Relaxed surfaces of AsTe2Sc3 (R-3m)

Miller indices refer to the conventional cell with roughly a = 4.0 Å, c = 30.1 Å. A slab's termination, or an adsorbate's site, needn't be the most stable one. Unless it was free, the lattice is the bulk crystal's, which may come from another functional.

A (01-12) slab with Te2 beyond the crystal's formula (6 As, 18 Sc and 14 Te atoms), relaxed in PBEsol:
38
Lattice="3.957 0 0 0 20.7115 0 0 0 27.9407" pbc="T T F"
Te 0 2.066 7.44
Sc 1.979 0.103 8.454
As 0 19.147 9.025
Sc 1.979 3.439 9.085
Sc 1.979 17.558 9.987
Te 0 5.101 10.307
Te 0 15.484 10.313
Te 1.979 11.679 10.619
Te 1.979 1.362 10.968
Sc 0 9.773 11.682
Sc 0 20.031 11.654
Sc 0 13.174 12.084
As 1.979 8.091 12.25
Sc 0 2.971 12.262
As 1.979 18.447 12.437
Sc 0 6.494 13.036
Sc 0 16.725 12.992
Te 1.979 14.632 13.693
Te 1.979 4.383 13.764
Te 0 0.787 14.247
Te 0 11.036 14.177
Sc 1.979 8.925 14.905
Sc 1.979 19.405 14.949
As 0 17.684 15.504
As 0 7.328 15.691
Sc 1.979 12.448 15.678
Sc 1.979 2.246 15.856
Sc 1.979 5.647 16.259
Sc 1.979 16.1 16.286
Te 0 14.058 16.972
Te 0 3.741 17.322
Te 1.979 10.318 17.634
Te 1.979 20.646 17.628
Sc 0 18.573 17.953
Sc 0 11.98 18.856
As 1.979 16.984 18.916
Sc 0 15.317 19.487
Te 1.979 13.353 20.501

A (01-12) slab (4 As, 12 Sc and 8 Te atoms), relaxed in PBEsol:
24
Lattice="3.957 0 0 0 10.3557 0 0 0 27.9407" pbc="T T F"
Te 0 2.08 7.392
Sc 1.979 0.12 8.43
As 0 8.777 8.922
Sc 1.979 3.384 9.015
Sc 1.979 7.276 9.899
Te 0 5.103 10.314
Te 1.979 1.37 10.952
Sc 0 9.651 11.554
Sc 0 2.924 12.34
As 1.979 8.079 12.371
Sc 0 6.436 13.054
Te 1.979 4.41 13.781
Te 0 0.653 14.16
Sc 1.979 8.984 14.887
Sc 1.979 2.14 15.601
As 0 7.341 15.569
Sc 1.979 5.769 16.387
Te 0 3.694 16.989
Te 1.979 10.316 17.627
Sc 0 8.143 18.042
Sc 0 1.68 18.926
As 1.979 6.642 19.018
Sc 0 4.944 19.51
Te 1.979 2.983 20.548

A (01-12) slab with Sc2Te4 beyond the crystal's formula (6 As, 20 Sc and 16 Te atoms), relaxed in PBEsol:
42
Lattice="7.9141 0 0 0 10.3557 0 0 0 26.656" pbc="T T F"
Sc 0 7.397 7.896
Te 2.153 5.846 8.073
Te 5.761 5.846 8.073
Te 0 2.07 8.349
Te 3.957 2.112 8.355
Sc 2.027 0.199 9.403
Sc 5.887 0.199 9.403
Sc 1.956 3.612 9.826
Sc 5.958 3.612 9.826
As 0 8.863 10.004
As 3.957 8.859 9.956
Sc 2.019 7.201 10.751
Sc 5.895 7.201 10.751
Te 0 5.105 11.443
Te 3.957 5.085 11.434
Te 1.973 1.455 11.88
Te 5.941 1.455 11.88
Sc 0 9.714 12.588
Sc 3.957 9.706 12.569
Sc 0 2.912 13.327
Sc 3.957 2.907 13.329
As 1.979 8.088 13.328
As 5.936 8.088 13.328
Sc 0 6.469 14.087
Sc 3.957 6.461 14.068
Te 1.984 4.364 14.776
Te 5.93 4.364 14.776
Te 0 0.734 15.222
Te 3.957 0.714 15.213
Sc 1.938 8.974 15.905
Sc 5.976 8.974 15.905
As 0 7.317 16.7
As 3.957 7.312 16.652
Sc 2.001 2.207 16.83
Sc 5.913 2.207 16.83
Sc 1.93 5.621 17.253
Sc 5.984 5.621 17.253
Te 0 3.708 18.301
Te 3.957 3.749 18.307
Te 1.804 10.329 18.583
Te 6.11 10.329 18.583
Sc 3.957 8.778 18.76
